Relaxed point defects in Rb2Zn3Sn2S8 (Cccm)

Each is one defect in a periodic cell, named by the atoms that it adds and removes. Nearby atoms may have rearranged, and its site needn't be the most stable one. Unless it was free, the lattice is the bulk crystal's, which may come from another functional.

One interstitial Zn atom (Rb8S32Sn8Zn13, charge +1, atomic moments summing to 0.6 μB), relaxed in r2SCAN:
61
Lattice="0 -9.9954 0 -12.0917 0 0 0 0 -15.0525" pbc="T T T"
S -7.564 -8.603 -13.27
S -10.519 -6.321 -13.266
S -1.432 -3.784 -12.941
S -4.566 -1.18 -12.936
S -1.47 -8.545 -12.628
S -4.538 -6.397 -12.628
S -7.498 -3.547 -12.516
S -10.589 -1.409 -12.519
Sn -9.052 -7.472 -11.694
Sn -3 -2.485 -11.723
Zn -6.009 -7.998 -11.558
Zn 0.001 -6.939 -11.551
Zn -0.023 -9.991 -11.416
Zn -5.994 -4.974 -11.393
Zn -12.058 -3.058 -11.353
Zn -6.029 -1.904 -11.338
Sn -3.005 -7.476 -11.025
Sn -9.046 -2.483 -10.95
S -10.723 -8.466 -10.217
S -7.386 -6.486 -10.204
S -4.585 -3.526 -10.163
S -1.418 -1.437 -10.17
S -4.568 -8.912 -9.971
S -1.442 -6.044 -9.964
S -10.551 -4 -9.893
S -7.546 -0.969 -9.885
Rb -6.986 -8.358 -7.524
Rb -11.092 -6.588 -7.535
Rb -1.081 -3.479 -7.533
Rb -4.921 -1.472 -7.533
S -10.549 -3.997 -5.164
S -7.541 -0.961 -5.173
S -4.563 -8.91 -5.092
S -1.437 -6.045 -5.095
S -10.707 -8.454 -4.85
S -7.378 -6.464 -4.854
S -4.576 -3.507 -4.899
S -1.406 -1.437 -4.898
Sn -9.04 -2.481 -4.111
Sn -2.998 -7.478 -4.034
Zn -0.006 -9.986 -3.667
Zn -5.972 -4.954 -3.664
Zn -12.059 -3.061 -3.702
Zn -6.023 -1.881 -3.714
Zn -6.011 -7.987 -3.517
Zn -12.083 -6.939 -3.508
Sn -9.044 -7.458 -3.365
Sn -2.993 -2.47 -3.339
S -7.488 -3.537 -2.544
S -10.586 -1.408 -2.547
S -1.457 -8.553 -2.438
S -4.532 -6.395 -2.435
S -1.439 -3.781 -2.118
S -4.556 -1.17 -2.117
S -7.56 -8.592 -1.789
S -10.52 -6.318 -1.793
Rb -4.262 -8.742 0
Zn -9.015 -7.426 -0.002
Rb -1.693 -6.218 -0.01
Rb -10.856 -3.464 -0.009
Rb -7.222 -1.484 -0.001

One interstitial Sn atom (Rb8S32Sn9Zn12, charge +2), loosely relaxed in r2SCAN:
61
Lattice="0 -9.9954 0 -12.0917 0 0 0 0 -15.0525" pbc="T T T"
S -7.679 -8.642 -13.159
S -10.52 -6.178 -13.073
S -1.438 -3.866 -12.854
S -4.564 -1.221 -12.942
S -4.57 -6.457 -12.651
S -1.422 -8.52 -12.58
S -7.504 -3.581 -12.544
S -10.613 -1.425 -12.491
Sn -3.01 -2.515 -11.699
Sn -9.097 -7.433 -11.601
Zn -6.016 -8.029 -11.533
Zn -0.041 -6.872 -11.446
Zn -5.983 -4.986 -11.427
Zn -0.016 -0.002 -11.37
Zn -12.064 -3.062 -11.291
Zn -6.031 -1.929 -11.343
Sn -3.033 -7.494 -11.007
Sn -9.046 -2.516 -10.958
S -10.701 -8.47 -10.166
S -7.409 -6.483 -10.189
S -4.606 -3.559 -10.157
S -1.44 -1.435 -10.15
S -4.603 -8.941 -9.963
S -1.504 -6.089 -9.856
S -7.548 -0.971 -9.925
S -10.549 -3.989 -9.839
Rb -7.072 -8.442 -7.529
Rb -11.056 -6.521 -7.53
Rb -1.085 -3.452 -7.532
Rb -4.957 -1.517 -7.532
S -1.507 -6.088 -5.212
S -10.546 -3.985 -5.221
S -4.603 -8.94 -5.098
S -7.544 -0.961 -5.131
S -10.697 -8.468 -4.896
S -7.412 -6.482 -4.867
S -4.611 -3.557 -4.906
S -1.441 -1.438 -4.915
Sn -3.035 -7.489 -4.056
Sn -9.047 -2.506 -4.104
Zn -12.061 -3.055 -3.768
Zn -6.032 -1.926 -3.711
Zn -0.018 0 -3.699
Zn -0.04 -6.871 -3.627
Zn -5.986 -4.983 -3.631
Zn -6.016 -8.027 -3.528
Sn -9.097 -7.433 -3.456
Sn -3.01 -2.519 -3.365
S -10.614 -1.416 -2.57
S -1.42 -8.517 -2.487
S -7.507 -3.573 -2.517
S -4.571 -6.453 -2.409
S -1.435 -3.869 -2.211
S -4.558 -1.222 -2.116
S -10.522 -6.183 -1.985
S -7.678 -8.641 -1.899
Rb -3.818 -8.928 -0.006
Sn -8.347 -6.695 -0.003
Rb -1.568 -6.225 -0.006
Rb -11.002 -3.37 -0.007
Rb -7.244 -1.458 -0.004

One interstitial Sn atom (Rb8S32Sn9Zn12, charge +1, atomic moments summing to 0.5 μB), relaxed in r2SCAN:
61
Lattice="0 -9.9954 0 -12.0917 0 0 0 0 -15.0525" pbc="T T T"
S -7.629 -8.716 -13.132
S -4.558 -1.231 -12.939
S -10.671 -6.013 -12.829
S -1.442 -3.913 -12.835
S -4.612 -6.474 -12.604
S -1.451 -8.481 -12.5
S -7.568 -3.531 -12.514
S -10.674 -1.414 -12.508
Sn -9.181 -7.459 -11.694
Sn -3.032 -2.565 -11.701
Zn -6.066 -8.093 -11.462
Zn -6.075 -5.008 -11.421
Zn -6.055 -1.932 -11.355
Zn -0.056 -9.988 -11.327
Zn -0.078 -6.81 -11.281
Zn -12.077 -3.074 -11.282
Sn -3.076 -7.474 -10.949
Sn -9.091 -2.416 -10.938
S -7.483 -6.515 -10.23
S -4.662 -3.575 -10.165
S -1.494 -1.457 -10.15
S -10.725 -8.505 -10.135
S -4.614 -8.956 -9.906
S -7.538 -0.896 -9.948
S -1.589 -6.09 -9.718
S -10.573 -3.798 -9.698
Rb -7.07 -8.396 -7.534
Rb -10.96 -6.457 -7.53
Rb -1.171 -3.441 -7.531
Rb -5.022 -1.542 -7.528
S -10.583 -3.8 -5.356
S -1.595 -6.082 -5.335
S -4.615 -8.953 -5.167
S -7.544 -0.897 -5.112
S -10.736 -8.501 -4.929
S -4.67 -3.573 -4.889
S -1.504 -1.459 -4.91
S -7.492 -6.516 -4.837
Sn -3.084 -7.471 -4.113
Sn -9.101 -2.413 -4.123
Zn -0.084 -6.807 -3.775
Zn -12.089 -3.074 -3.775
Zn -0.067 -9.986 -3.74
Zn -6.064 -1.931 -3.699
Zn -6.075 -8.104 -3.615
Zn -6.085 -5.011 -3.641
Sn -9.188 -7.462 -3.371
Sn -3.041 -2.561 -3.353
S -1.459 -8.479 -2.563
S -10.685 -1.409 -2.554
S -4.628 -6.483 -2.459
S -7.577 -3.53 -2.549
S -10.672 -6.018 -2.227
S -1.452 -3.906 -2.216
S -4.565 -1.217 -2.123
S -7.635 -8.727 -1.942
Rb -3.631 -8.978 0
Sn -7.052 -6.985 -0.016
Rb -1.148 -6.32 -0.003
Rb -10.619 -3.52 -0.005
Rb -7.139 -1.469 -0.002

S in place of one Rb atom (Rb7S33Sn8Zn12, charge +1), relaxed in r2SCAN:
60
Lattice="0 -9.9954 0 -12.0917 0 0 0 0 -15.0525" pbc="T T T"
Rb -10.926 -3.578 -15.039
Rb -7.412 -1.516 -14.921
Rb -4.53 -8.55 -14.66
S -7.483 -8.858 -12.852
S -10.643 -6.151 -12.921
S -1.623 -3.963 -12.904
S -4.72 -1.21 -12.859
S -10.769 -1.476 -12.569
S -1.625 -8.479 -12.514
S -7.634 -3.593 -12.428
S -4.702 -6.372 -12.338
Sn -9.121 -7.553 -11.723
Sn -3.164 -2.588 -11.703
Zn -0.156 -9.993 -11.432
Zn -0.133 -3.116 -11.371
Zn -0.058 -6.889 -11.346
Zn -6.208 -1.914 -11.256
Zn -6.216 -5.004 -11.16
Zn -6.127 -8.104 -11.131
Sn -9.217 -2.466 -10.94
Sn -3.092 -7.411 -10.835
S -10.77 -8.581 -10.241
S -1.572 -1.468 -10.23
S -7.627 -6.534 -10.045
S -4.729 -3.51 -10.049
S -10.741 -3.878 -9.793
S -7.734 -1.022 -9.797
S -1.468 -6.104 -9.716
S -4.577 -8.784 -9.593
Rb -10.133 -6.471 -7.775
Rb -1.301 -3.505 -7.71
Rb -5.304 -1.355 -7.637
S -6.066 -7.488 -6.368
S -1.415 -6.035 -5.431
S -10.628 -3.914 -5.382
S -4.729 -8.725 -5.339
S -7.601 -1.02 -5.226
S -10.559 -8.631 -5.131
S -7.312 -6.427 -5.101
S -1.455 -1.411 -5.083
S -4.595 -3.516 -4.901
Sn -2.892 -7.331 -4.174
Sn -9.097 -2.539 -4.202
Zn -11.927 -6.937 -4.015
Zn -12.02 -0.046 -3.901
Zn -0.031 -3.125 -3.836
Zn -6.141 -1.993 -3.767
Zn -5.914 -5.044 -3.684
Sn -8.953 -7.778 -3.526
Sn -2.991 -2.349 -3.474
Zn -5.556 -8.774 -3.092
S -1.39 -8.554 -2.733
S -7.505 -3.65 -2.634
S -10.67 -1.498 -2.635
S -4.567 -6.623 -2.55
S -10.416 -6.24 -2.451
S -1.569 -3.796 -2.253
S -4.63 -0.885 -2.348
S -7.529 -8.906 -2.03
Rb -1.032 -6.558 -0.043

S in place of one Rb atom (Rb7S33Sn8Zn12, charge -1), loosely relaxed in r2SCAN:
60
Lattice="0 -9.9954 0 -12.0917 0 0 0 0 -15.0525" pbc="T T T"
Rb -1.347 -6.398 -15.027
Rb -10.779 -3.557 -15.048
Rb -7.314 -1.332 -14.975
S -7.512 -8.685 -13.01
S -10.656 -6.066 -12.926
S -1.425 -3.818 -12.898
S -4.469 -1.067 -12.945
S -4.548 -6.346 -12.573
S -7.452 -3.488 -12.575
S -10.621 -1.369 -12.582
S -1.445 -8.501 -12.519
Sn -9.074 -7.397 -11.755
Sn -2.969 -2.451 -11.716
Zn -12.056 -9.93 -11.354
Zn -6.053 -7.995 -11.372
Zn -6.005 -4.916 -11.368
Zn -12.003 -3.054 -11.353
Zn -5.984 -1.81 -11.391
Zn -12.088 -6.818 -11.29
Sn -3.021 -7.422 -10.983
Sn -9.013 -2.388 -11.023
S -10.639 -8.437 -10.177
S -7.466 -6.377 -10.216
S -4.593 -3.426 -10.165
S -1.374 -1.443 -10.139
S -7.508 -0.892 -9.98
S -10.469 -3.849 -9.857
S -4.574 -8.786 -9.828
S -1.518 -6.047 -9.786
Rb -8.345 -8.331 -7.593
Rb -0.752 -3.722 -7.562
Rb -4.286 -1.2 -7.573
S -7.542 -1.427 -6.941
S -4.698 -8.794 -5.291
S -1.632 -6.037 -5.294
S -10.589 -3.817 -5.152
S -7.725 -0.766 -5.018
S -10.813 -8.501 -4.936
S -7.654 -6.4 -4.852
S -4.844 -3.398 -4.92
S -1.56 -1.486 -4.945
Sn -3.175 -7.399 -4.127
Sn -9.264 -2.335 -3.881
Zn -6.185 -7.994 -3.754
Zn -0.134 -6.85 -3.777
Zn -0.187 -9.936 -3.749
Zn -6.228 -4.91 -3.703
Zn -0.125 -3.087 -3.722
Zn -6.145 -1.815 -3.639
Sn -3.158 -2.503 -3.374
Sn -9.229 -7.521 -3.346
S -1.629 -8.484 -2.565
S -4.745 -6.354 -2.547
S -7.612 -3.434 -2.435
S -10.92 -1.344 -2.395
S -7.64 -8.915 -2.214
S -1.627 -3.89 -2.196
S -10.757 -6.154 -2.142
S -4.602 -1.086 -2.117
Rb -4.767 -8.483 -0.032

S in place of one Rb atom (Rb7S33Sn8Zn12, charge -3), loosely relaxed in r2SCAN:
60
Lattice="0 -9.9954 0 -12.0917 0 0 0 0 -15.0525" pbc="T T T"
S -10.601 -6.172 -13.016
S -1.572 -3.67 -13.047
S -7.483 -8.9 -12.706
S -1.323 -8.625 -12.661
S -4.612 -0.879 -12.67
S -7.435 -3.51 -12.618
S -10.62 -1.544 -12.525
S -4.595 -6.6 -12.37
Sn -9.086 -7.455 -11.707
Sn -3.033 -2.381 -11.686
Zn -0.058 -6.938 -11.453
Zn -5.99 -5.011 -11.45
Zn -0.072 -3.201 -11.354
Zn -12.045 -0.01 -11.433
Zn -6.118 -1.865 -11.235
Zn -6.063 -7.995 -11.056
Sn -9.079 -2.655 -10.989
Sn -2.95 -7.85 -10.718
S -10.672 -8.505 -10.183
S -7.592 -6.263 -10.197
S -4.608 -3.506 -10.196
S -1.375 -1.492 -10.125
S -1.481 -5.962 -10.011
S -10.636 -4.079 -9.888
S -7.694 -1.255 -9.701
S -5.068 -8.664 -9.089
S -6.612 -8.672 -7.526
Rb -9.606 -6.656 -7.525
Rb -1.114 -3.809 -7.526
Rb -5.174 -1.605 -7.527
S -5.069 -8.666 -5.966
S -7.691 -1.255 -5.35
S -10.631 -4.08 -5.163
S -1.473 -5.961 -5.039
S -10.667 -8.506 -4.867
S -7.589 -6.262 -4.855
S -4.603 -3.505 -4.857
S -1.37 -1.494 -4.928
Sn -2.945 -7.849 -4.338
Sn -9.074 -2.656 -4.062
Zn -6.06 -7.994 -3.998
Zn -6.114 -1.864 -3.817
Zn -0.068 -3.204 -3.697
Zn -0.052 -6.94 -3.596
Zn -5.985 -5.01 -3.603
Zn -12.041 -0.012 -3.619
Sn -3.029 -2.38 -3.367
Sn -9.081 -7.455 -3.344
S -4.591 -6.601 -2.686
S -10.616 -1.544 -2.527
S -1.321 -8.626 -2.392
S -7.43 -3.509 -2.433
S -4.607 -0.878 -2.383
S -7.479 -8.9 -2.347
S -10.595 -6.172 -2.034
S -1.569 -3.668 -2.004
Rb -4.886 -8.425 -0.001
Rb -1.337 -6.433 -0.001
Rb -10.763 -3.586 0.001
Rb -7.345 -1.279 0

S in place of one Rb atom (Rb7S33Sn8Zn12, charge +2, atomic moments summing to 0.6 μB), relaxed in r2SCAN:
60
Lattice="0 -9.9954 0 -12.0917 0 0 0 0 -15.0525" pbc="T T T"
Rb -4.224 -8.611 -14.768
S -4.674 -1.257 -12.978
S -1.609 -4.024 -12.917
S -10.567 -6.215 -12.847
S -10.841 -1.432 -12.649
S -1.599 -8.476 -12.488
S -7.644 -3.641 -12.532
S -7.575 -9.165 -12.403
S -4.8 -6.51 -12.35
Sn -3.15 -2.618 -11.762
Sn -9.191 -7.578 -11.476
Zn -0.17 -3.14 -11.355
Zn -6.166 -2.023 -11.428
Zn -0.174 -0.007 -11.369
Zn -0.089 -6.879 -11.334
Zn -6.237 -5.038 -11.212
Sn -9.271 -2.485 -11.141
Zn -6.085 -8.059 -10.958
Sn -3.088 -7.417 -10.827
S -1.599 -1.512 -10.241
S -7.741 -0.856 -10.166
S -10.868 -8.596 -10.072
S -4.784 -3.511 -10.129
S -7.621 -6.493 -9.946
S -1.509 -6.011 -9.767
S -10.688 -3.815 -9.81
S -4.5 -8.802 -9.517
Rb -10.191 -6.414 -7.652
Rb -5.418 -1.366 -7.656
Rb -1.301 -3.474 -7.646
S -6.084 -7.463 -6.354
S -1.394 -6.039 -5.444
S -10.626 -3.889 -5.383
S -4.745 -8.708 -5.339
S -7.622 -0.973 -5.221
S -10.544 -8.608 -5.093
S -7.313 -6.399 -5.079
S -1.442 -1.391 -5.074
S -4.593 -3.481 -4.932
Sn -2.898 -7.31 -4.191
Sn -9.105 -2.511 -4.195
Zn -11.94 -6.938 -3.982
Zn -12.016 -0.028 -3.887
Zn -0.036 -3.122 -3.832
Zn -6.137 -1.966 -3.802
Zn -5.89 -5.003 -3.689
Sn -8.948 -7.738 -3.489
Sn -2.988 -2.334 -3.482
Zn -5.555 -8.753 -3.09
S -1.413 -8.545 -2.734
S -7.498 -3.624 -2.652
S -4.56 -6.592 -2.563
S -10.673 -1.486 -2.619
S -10.428 -6.2 -2.43
S -4.634 -0.873 -2.36
S -1.582 -3.803 -2.263
S -7.511 -8.842 -1.984
Rb -0.854 -6.63 -0.086
Rb -10.955 -3.589 -0.046
Rb -7.35 -1.533 0

S in place of one Rb atom (Rb7S33Sn8Zn12, charge -2, atomic moments summing to 0.6 μB), relaxed in r2SCAN:
60
Lattice="0 -9.9954 0 -12.0917 0 0 0 0 -15.0525" pbc="T T T"
S -10.589 -6.186 -13.009
S -1.587 -3.676 -13.03
S -7.491 -8.923 -12.712
S -1.354 -8.604 -12.601
S -7.444 -3.517 -12.585
S -4.615 -0.842 -12.627
S -10.632 -1.531 -12.526
S -4.604 -6.618 -12.346
Sn -9.082 -7.477 -11.697
Sn -3.039 -2.369 -11.677
Zn -0.028 -6.914 -11.425
Zn -6.005 -5.015 -11.418
Zn -0.076 -3.187 -11.356
Zn -12.045 -0.013 -11.398
Zn -6.127 -1.871 -11.229
Zn -6.075 -8.043 -11.071
Sn -9.093 -2.628 -10.98
Sn -2.937 -7.76 -10.734
S -10.677 -8.498 -10.166
S -7.56 -6.331 -10.164
S -4.61 -3.516 -10.194
S -1.38 -1.482 -10.118
S -1.463 -5.949 -9.972
S -10.638 -4.074 -9.894
S -7.702 -1.218 -9.703
S -4.972 -8.794 -9.144
S -6.388 -8.562 -7.525
Rb -9.693 -6.58 -7.524
Rb -1.081 -3.717 -7.525
Rb -5.276 -1.722 -7.527
S -4.977 -8.799 -5.911
S -7.7 -1.218 -5.349
S -10.635 -4.074 -5.159
S -1.456 -5.951 -5.081
S -10.672 -8.503 -4.883
S -7.557 -6.33 -4.888
S -4.606 -3.515 -4.859
S -1.376 -1.482 -4.934
Sn -2.931 -7.764 -4.323
Sn -9.089 -2.628 -4.072
Zn -6.073 -8.042 -3.982
Zn -6.123 -1.871 -3.825
Zn -0.071 -3.188 -3.696
Zn -0.024 -6.919 -3.626
Zn -6.001 -5.015 -3.635
Zn -12.043 -0.014 -3.648
Sn -9.079 -7.477 -3.354
Sn -3.035 -2.369 -3.376
S -4.6 -6.62 -2.71
S -7.439 -3.516 -2.467
S -10.628 -1.532 -2.525
S -1.352 -8.605 -2.448
S -4.611 -0.842 -2.427
S -7.487 -8.923 -2.339
S -10.586 -6.186 -2.043
S -1.584 -3.677 -2.022
Rb -4.923 -8.429 -0.001
Rb -1.348 -6.434 0
Rb -10.807 -3.586 0.001
Rb -7.377 -1.315 0

S in place of one Zn atom (Rb8S33Sn8Zn11, charge +2), loosely relaxed in r2SCAN:
60
Lattice="0 -9.9954 0 -12.0917 0 0 0 0 -15.0525" pbc="T T T"
S -1.356 -3.919 -13.037
S -4.591 -1.134 -13.032
S -7.477 -8.694 -12.9
S -10.727 -6.103 -12.655
S -4.343 -6.49 -12.515
S -7.721 -3.403 -12.528
S -11 -1.163 -12.235
S -1.156 -8.951 -12.077
Sn -3.086 -2.669 -12.05
Sn -8.906 -7.34 -11.567
Zn -5.93 -8.017 -11.363
Zn -6.054 -4.868 -11.412
Zn -6.104 -1.822 -11.43
Zn -12.072 -4.524 -11.314
Zn -11.835 -7.314 -10.946
Sn -2.989 -7.433 -10.758
Sn -9.192 -2.429 -10.815
S -0.251 -0.415 -10.825
S -4.563 -3.506 -10.307
S -1.769 -1.609 -10.193
S -7.268 -6.275 -10.125
S -10.182 -8.411 -9.856
S -1.3 -6.069 -9.753
S -7.537 -1.078 -9.807
S -4.523 -8.865 -9.735
S -10.759 -3.732 -9.624
Rb -7.345 -8.509 -7.518
Rb -4.982 -1.53 -7.494
Rb -10.479 -6.27 -7.31
Rb -1.349 -3.528 -7.334
S -4.621 -8.878 -5.414
S -1.477 -6.174 -5.444
S -10.651 -3.729 -5.343
S -7.531 -1.045 -5.336
S -10.656 -8.535 -4.955
S -7.557 -6.419 -4.985
S -4.585 -3.489 -4.945
S -1.484 -1.417 -4.904
Sn -3.058 -7.499 -4.268
Sn -9.087 -2.398 -4.159
Zn -0.021 -9.958 -3.756
Zn -6.075 -8.054 -3.839
Zn -0.043 -6.9 -3.81
Zn -6.082 -4.955 -3.829
Zn -6.044 -1.856 -3.785
Zn -0.015 -3.02 -3.726
Sn -9.101 -7.478 -3.389
Sn -3.035 -2.472 -3.33
S -4.601 -6.41 -2.702
S -1.521 -8.511 -2.644
S -7.527 -3.511 -2.629
S -10.64 -1.383 -2.551
S -7.526 -8.818 -2.226
S -10.667 -6.108 -2.229
S -1.478 -3.862 -2.177
S -4.593 -1.092 -2.182
Rb -4.896 -8.431 -0.194
Rb -7.293 -1.384 -0.169
Rb -1.27 -6.505 -0.146
Rb -10.671 -3.579 -0.116

S in place of one Zn atom (Rb8S33Sn8Zn11, charge +1, atomic moments summing to 0.7 μB), loosely relaxed in r2SCAN:
60
Lattice="0 -9.9954 0 -12.0917 0 0 0 0 -15.0525" pbc="T T T"
S -1.377 -3.934 -13.017
S -7.495 -8.632 -12.863
S -4.544 -1.144 -12.91
S -10.699 -6.025 -12.74
S -4.564 -6.25 -12.588
S -1.519 -8.543 -12.49
S -7.621 -3.426 -12.495
S -10.865 -1.404 -12.219
Sn -3.039 -2.684 -11.917
Sn -8.943 -7.239 -11.575
Zn -6.035 -4.855 -11.365
Zn -5.987 -7.906 -11.317
Zn -12.072 -4.591 -11.29
Zn -6.056 -1.832 -11.319
Zn -11.993 -7.436 -11.24
Sn -3.014 -7.309 -11.029
Sn -9.118 -2.567 -10.757
S -0.031 -0.599 -10.833
S -4.544 -3.498 -10.179
S -7.365 -6.193 -10.053
S -1.571 -1.725 -10.138
S -10.302 -8.399 -10.011
S -4.503 -8.658 -9.762
S -1.314 -6.052 -9.843
S -7.54 -1.131 -9.725
S -10.666 -3.897 -9.588
Rb -7.312 -8.471 -7.564
Rb -4.853 -1.414 -7.515
Rb -10.723 -6.423 -7.393
Rb -1.319 -3.597 -7.391
S -4.61 -8.851 -5.386
S -1.48 -6.147 -5.374
S -10.629 -3.826 -5.338
S -7.545 -1.053 -5.348
S -10.653 -8.543 -4.923
S -7.549 -6.431 -4.948
S -4.61 -3.483 -4.945
S -1.482 -1.443 -4.939
Sn -3.055 -7.492 -4.216
Sn -9.087 -2.437 -4.183
Zn -0.028 -9.993 -3.76
Zn -6.074 -8.061 -3.805
Zn -0.032 -6.914 -3.768
Zn -6.08 -4.959 -3.8
Zn -0.015 -3.063 -3.762
Zn -6.06 -1.835 -3.781
Sn -9.094 -7.487 -3.358
Sn -3.04 -2.473 -3.35
S -4.607 -6.421 -2.652
S -1.508 -8.539 -2.626
S -7.52 -3.494 -2.617
S -10.647 -1.427 -2.581
S -7.521 -8.841 -2.199
S -10.652 -6.107 -2.198
S -1.488 -3.864 -2.195
S -4.579 -1.063 -2.205
Rb -4.829 -8.438 -0.067
Rb -1.234 -6.51 -0.102
Rb -10.748 -3.525 -0.067
Rb -7.206 -1.389 -0.077

S in place of one Sn atom (Rb8S33Sn7Zn12, charge +2), loosely relaxed in r2SCAN:
60
Lattice="0 -9.9954 0 -12.0917 0 0 0 0 -15.0525" pbc="T T T"
S -4.568 -1.094 -12.864
S -1.463 -3.961 -12.845
S -7.895 -8.589 -12.595
S -10.238 -6.357 -12.588
S -1.362 -8.395 -12.469
S -4.683 -6.588 -12.474
S -7.548 -3.549 -12.491
S -10.62 -1.44 -12.474
Sn -3.033 -2.536 -11.743
Zn -5.983 -4.93 -11.506
Zn -0.143 -0.105 -11.522
S -9.063 -7.473 -11.427
Zn -0.005 -3.117 -11.286
Zn -6.045 -1.9 -11.305
Zn -6.065 -8.109 -11.218
Zn -12.067 -6.873 -11.222
Sn -9.074 -2.494 -10.867
Sn -3.026 -7.491 -10.847
S -10.341 -8.441 -10.161
S -7.752 -6.514 -10.157
S -4.618 -3.572 -10.177
S -1.467 -1.469 -10.176
S -10.602 -3.949 -9.775
S -7.529 -1.04 -9.799
S -4.597 -8.843 -9.673
S -1.443 -6.164 -9.662
Rb -1.221 -3.516 -7.472
Rb -4.826 -1.491 -7.48
Rb -7.355 -8.556 -7.37
Rb -10.779 -6.434 -7.364
S -10.61 -3.868 -5.365
S -7.525 -1.127 -5.367
S -4.599 -8.871 -5.342
S -1.45 -6.123 -5.339
S -4.581 -3.571 -4.984
S -1.462 -1.425 -4.985
S -10.614 -8.512 -4.863
S -7.522 -6.483 -4.861
Sn -3.023 -7.5 -4.208
Sn -9.068 -2.496 -4.194
Zn -0.015 -9.982 -3.767
Zn -6.026 -5.012 -3.767
Zn -12.081 -3.043 -3.821
Zn -6.054 -1.952 -3.823
Zn -6.044 -8.11 -3.722
Zn -0.001 -6.888 -3.725
Sn -3.024 -2.494 -3.43
Sn -9.069 -7.497 -3.242
S -1.49 -8.551 -2.598
S -4.555 -6.448 -2.595
S -7.515 -3.562 -2.63
S -10.621 -1.435 -2.626
S -1.452 -3.815 -2.237
S -4.594 -1.167 -2.242
S -7.482 -8.858 -2.087
S -10.657 -6.138 -2.088
Rb -4.47 -8.671 -0.192
Rb -1.612 -6.322 -0.211
Rb -10.923 -3.448 -0.111
Rb -7.205 -1.555 -0.114

S in place of one Sn atom (Rb8S33Sn7Zn12, charge +1, atomic moments summing to 0.6 μB), loosely relaxed in r2SCAN:
60
Lattice="0 -9.9954 0 -12.0917 0 0 0 0 -15.0525" pbc="T T T"
S -10.542 -6.558 -12.935
S -1.441 -3.92 -12.897
S -4.546 -1.11 -12.885
S -1.495 -8.517 -12.557
S -7.932 -8.519 -12.543
S -4.68 -6.496 -12.453
S -10.544 -1.473 -12.531
S -7.417 -3.598 -12.442
Sn -2.949 -2.463 -11.753
S -9.275 -7.391 -11.582
Zn -12.063 -9.994 -11.508
Zn -0.135 -6.881 -11.369
Zn -12.027 -3.102 -11.375
Zn -5.981 -1.89 -11.264
Zn -5.938 -4.925 -11.162
Zn -6.221 -7.861 -11.078
Sn -3.104 -7.584 -10.926
Sn -9.016 -2.559 -10.922
S -10.557 -8.466 -10.281
S -1.328 -1.43 -10.218
S -4.455 -3.448 -10.102
S -10.564 -4.06 -9.899
S -4.674 -8.929 -9.75
S -7.255 -6.213 -9.753
S -7.538 -1.094 -9.78
S -1.542 -6.219 -9.737
Rb -1.243 -3.543 -7.576
Rb -10.779 -6.463 -7.478
Rb -4.893 -1.488 -7.469
Rb -7.273 -8.553 -7.401
S -1.465 -6.125 -5.355
S -10.603 -3.895 -5.365
S -4.589 -8.891 -5.307
S -7.535 -1.105 -5.312
S -1.458 -1.455 -4.98
S -10.614 -8.519 -4.885
S -7.505 -6.494 -4.85
S -4.604 -3.555 -4.937
Sn -3.017 -7.502 -4.194
Sn -9.075 -2.513 -4.18
Zn -0.012 -9.992 -3.772
Zn 0.001 -6.888 -3.758
Zn 0 -3.081 -3.825
Zn -6.061 -1.928 -3.761
Zn -6.033 -8.119 -3.693
Zn -6.037 -5.013 -3.734
Sn -3.023 -2.489 -3.399
Sn -9.069 -7.517 -3.258
S -1.473 -8.549 -2.601
S -4.547 -6.453 -2.578
S -7.521 -3.552 -2.592
S -10.642 -1.462 -2.62
S -1.462 -3.854 -2.237
S -4.576 -1.144 -2.201
S -7.495 -8.877 -2.087
S -10.654 -6.147 -2.125
Rb -4.575 -8.625 -0.072
Rb -1.596 -6.352 -0.147
Rb -10.883 -3.527 -0.079
Rb -7.227 -1.535 -0.012

Rb in place of one S atom (Rb9S31Sn8Zn12, charge +1), relaxed in r2SCAN:
60
Lattice="0 -9.9954 0 -12.0917 0 0 0 0 -15.0525" pbc="T T T"
Rb -0.963 -6.303 -15.05
Rb -4.543 -3.863 -14.972
Rb -8.047 -0.212 -14.212
S -4.637 -1.107 -12.896
S -1.858 -3.84 -12.763
S -10.999 -1.513 -12.662
S -10.94 -5.719 -12.638
S -1.674 -8.483 -12.536
S -7.686 -3.374 -12.469
S -5.1 -6.54 -12.352
Sn -9.226 -7.489 -11.886
Zn -11.924 -3.734 -11.699
Sn -3.136 -2.344 -11.446
Zn -0.24 -6.933 -11.262
Zn -6.178 -1.751 -11.333
Zn -0.231 -0.075 -11.283
Zn -6.363 -4.847 -11.14
Sn -3.265 -7.514 -10.953
Sn -9.336 -2.205 -11.018
Zn -6.299 -7.682 -10.59
S -7.796 -0.493 -10.319
S -10.885 -8.513 -10.224
S -7.92 -6.26 -9.976
S -4.922 -3.336 -10.019
S -1.785 -1.13 -9.912
S -1.785 -6.097 -9.757
S -10.764 -3.525 -9.675
S -4.724 -8.896 -9.64
Rb -11.129 -6.436 -7.632
Rb -1.273 -3.437 -7.551
Rb -7.933 -8.685 -7.421
Rb -4.65 -1.293 -7.386
S -10.551 -3.904 -5.259
S -1.448 -6.028 -5.237
S -7.482 -1.122 -5.239
S -4.457 -8.885 -5.144
S -10.576 -8.515 -4.915
S -7.372 -6.513 -4.881
S -4.558 -3.55 -4.935
S -1.364 -1.441 -4.907
Sn -9.023 -2.516 -4.078
Sn -2.949 -7.433 -4.043
Zn -12.001 -6.854 -3.762
Zn -5.985 -5.008 -3.704
Zn -12.025 -3.113 -3.684
Zn -6.003 -1.93 -3.693
Zn -12 -0.001 -3.697
Zn -5.956 -8.106 -3.62
Sn -2.955 -2.506 -3.413
Sn -8.979 -7.508 -3.335
S -1.336 -8.5 -2.518
S -7.417 -3.544 -2.496
S -10.589 -1.481 -2.497
S -4.529 -6.418 -2.437
S -10.521 -6.123 -2.169
S -7.476 -8.872 -2.089
S -1.464 -3.83 -2.123
S -4.498 -1.22 -2.124
Rb -3.877 -8.795 -0.063
Rb -9.86 -3.728 -0.059
